Relaxed crystal structures

SrO (Fm-3m), relaxed in PBE0:
{"group": "Fm-3m", "cell": {"a": 5.153}, "sites": [["Sr", "4a", 0, 0, 0], ["O", "4b", 0.5, 0.5, 0.5]]}

SrO (P63/mmc), relaxed in PBE0:
{"group": "P6_3/mmc", "cell": {"a": 3.591, "c": 12.177}, "sites": [["Sr", "2a", 0, 0, 0], ["Sr", "2d", "1/3", "2/3", 0.75], ["O", "4f", "1/3", "2/3", 0.1231]]}

Sr2Zn2O(BO3)2 (P-6), relaxed in r2SCAN:
{"group": "P-6", "cell": {"a": 4.983, "c": 8.147}, "sites": [["Sr", "1a", 0, 0, 0], ["Sr", "1b", 0, 0, 0.5], ["Zn", "2h", "1/3", "2/3", 0.2302], ["B", "2i", "2/3", "1/3", 0.2825], ["O", "1c", "1/3", "2/3", 0], ["O", "6l", 0.3791, 0.3086, 0.2834]]}

SrZnO2 (I-42d), relaxed in r2SCAN:
{"group": "I-42d", "cell": {"a": 5.712, "c": 6.971}, "sites": [["Zn", "4a", 0, 0, 0], ["Sr", "4b", 0, 0, 0.5], ["O", "8d", 0.1859, 0.25, 0.125]]}
